Relaxed surfaces of RbBBe2F2O3 (R32)

Miller indices refer to the conventional cell with roughly a = 4.4 Å, c = 19.8 Å. A slab's termination, or an adsorbate's site, needn't be the most stable one. Unless it was free, the lattice is the bulk crystal's, which may come from another functional.

A (0001) slab (4 B, 8 Be, 8 F, 12 O and 4 Rb atoms), relaxed in r2SCAN:
36
Lattice="4.4417 0 0 0 7.6933 0 0 0 29.0607" pbc="T T F"
Rb 0.041 0.007 8.389
F 2.264 6.468 9.112
F 4.364 2.49 9.172
Be 4.426 2.562 10.679
Be 2.23 6.389 10.655
O 2.913 0.081 11.227
O 0.853 1.263 11.246
O 0.679 3.927 11.246
O 3.068 5.12 11.211
B 4.437 5.11 11.204
O 0.679 6.306 11.16
B 2.225 1.274 11.271
O 2.914 2.451 11.329
Be 2.215 3.851 11.803
Be 0.006 7.666 11.799
F 2.21 3.912 13.332
F 0.014 7.625 13.32
Rb 4.44 2.572 14.446
Rb 2.219 6.403 14.615
F 2.235 1.35 15.741
F 4.43 5.064 15.729
Be 2.226 1.309 17.261
Be 4.436 5.125 17.258
O 0.693 6.525 17.732
B 0.005 0.009 17.79
O 3.074 0.02 17.815
O 0.692 1.201 17.834
O 0.847 3.855 17.85
O 2.899 5.048 17.814
O 2.9 2.669 17.901
B 2.216 3.866 17.857
Be 0.009 2.586 18.405
Be 2.205 6.414 18.381
F 0.043 2.508 19.949
F 2.143 6.486 19.889
Rb 2.261 1.275 20.671

A (0001) slab (2 B, 4 Be, 4 F, 6 O and 2 Rb atoms), relaxed in r2SCAN with the first 4 atoms held:
18
Lattice="4.4417 0 0 -2.2209 3.8466 0 0 0 27.8602" pbc="T T F"
Be 0 0 11.803
F 0 0 13.33
Rb 0 2.564 14.53
F 2.221 1.282 15.731
Rb 0 0 8.211
F 0 2.564 9.105
Be 0 2.564 10.685
O 2.913 0.099 11.175
O 0.85 1.274 11.175
B 2.221 1.282 11.205
O 2.899 2.474 11.175
Be 2.221 1.282 17.319
B 0 0 17.818
O 0.674 1.192 17.771
O -1.526 2.667 17.771
O 0.851 3.835 17.771
Be 0 2.564 18.399
F 0 2.564 19.863

A (10-14) slab (4 B, 8 Be, 8 F, 12 O and 4 Rb atoms), relaxed in r2SCAN:
36
Lattice="4.4417 0 0 0 8.343 0 0 0 26.8749" pbc="T T F"
O 0.628 6.607 8.382
F 2.37 1.679 8.648
Be 2.093 6.35 8.657
Rb 0.186 3.32 8.823
F 2.508 4.964 8.879
O 3.004 7.526 9.124
B 4.399 7.53 9.081
Be 2.193 0.535 9.613
O 0.609 0.152 9.843
O 2.846 0.959 11.081
Be 4.402 0.499 11.295
F 0.003 4.156 11.589
O 0.796 1.724 11.994
B 2.169 1.734 11.976
Rb 2.24 5.87 11.988
F 0.012 7.604 12.204
Be 4.399 2.996 12.582
O 2.854 2.526 12.868
O 0.633 3.452 14.007
Be 2.178 2.983 14.292
F 2.233 6.717 14.671
Rb 0.019 0.108 14.887
B 4.39 4.244 14.898
O 3.017 4.254 14.88
F 2.224 1.822 15.286
Be 2.181 5.479 15.579
O 0.625 5.02 15.794
O 2.83 5.827 17.032
Be 4.414 5.443 17.262
O 0.784 6.795 17.751
B 2.178 6.791 17.794
F 0.288 1.014 17.996
Rb 2.407 2.658 18.052
F 0.15 4.299 18.227
Be 4.314 7.971 18.218
O 2.849 7.714 18.493

A (10-17) slab (10 B, 20 Be, 20 F, 30 O and 10 Rb atoms), relaxed in r2SCAN with the first 32 atoms held:
90
Lattice="8.8834 0 0 -2.2209 11.1293 0 0 0 27.2719" pbc="T T F"
Be 0 0.456 11.665
Be 4.442 0.456 11.665
O 2.906 0.046 12.064
O 7.348 0.046 12.064
F 2.221 7.948 12.289
F 6.663 7.948 12.289
Rb 0 6.204 12.499
Rb 4.442 6.204 12.499
F 2.221 4.461 12.709
F 6.663 4.461 12.709
O 0.686 1.233 12.934
O 5.127 1.233 12.934
Be 2.221 0.824 13.332
Be 6.663 0.824 13.332
B 0 2.191 13.636
O 3.071 2.191 13.636
B 4.442 2.191 13.636
O 7.512 2.191 13.636
Be 2.221 3.558 13.94
Be 6.663 3.558 13.94
O 0.686 3.149 14.338
O 5.127 3.149 14.338
F 0 11.051 14.563
F 4.442 11.051 14.563
Rb 2.221 9.307 14.773
Rb 6.663 9.307 14.773
F 0 7.563 14.983
F 4.442 7.563 14.983
O 2.906 4.336 15.208
O 7.348 4.336 15.208
Be 0 3.926 15.606
Be 4.442 3.926 15.606
F 4.554 9.265 8.144
Rb 6.702 10.725 8.083
F 0.017 9.321 8.183
O 2.842 5.917 8.798
O 7.277 5.91 8.843
Be -0.129 5.765 9.13
Be 4.296 5.778 9.181
B 2.181 6.997 9.242
O 0.784 7.018 9.255
O 5.223 7.017 9.289
B 6.614 6.993 9.272
Be -0.021 8.456 9.401
Be 4.389 8.456 9.389
F 0.286 4.473 9.696
O -1.603 8.103 9.774
O 2.846 8.084 9.783
F 4.684 4.543 9.879
Rb 2.4 3.005 10.291
Rb 6.792 3.022 10.289
F 0.05 1.311 10.386
F 4.519 1.372 10.461
O 0.648 9.225 10.706
O 5.098 9.26 10.672
Be 2.2 8.862 11.045
Be 6.636 8.859 11.055
O -1.386 10.22 11.382
B -0.011 10.204 11.378
O 3.055 10.209 11.412
B 4.42 10.212 11.375
O 0.835 5.301 15.86
B 2.2 5.3 15.897
O 5.276 5.292 15.892
B 6.651 5.306 15.895
Be -0.021 6.647 16.226
Be 4.416 6.654 16.217
O 2.878 6.254 16.6
O 7.311 6.285 16.568
F 0.076 3.009 16.812
F 4.493 3.069 16.883
Rb 2.349 1.37 16.986
Rb 6.853 1.357 16.994
F -1.942 10.925 17.36
O 0.633 7.422 17.485
O 5.054 7.42 17.497
F 2.491 11.12 17.728
Be 6.633 7.037 17.879
Be 2.181 7.088 17.868
O 3.002 8.545 17.938
O -1.432 8.46 18.045
B -0.038 8.499 18.032
B 4.395 8.54 17.991
Be 6.54 9.712 18.093
Be 2.082 9.781 18.172
O 5.072 9.607 18.439
O 0.611 9.592 18.464
F 6.653 6.149 19.08
F 2.367 6.319 19.136
Rb 4.448 4.769 19.19
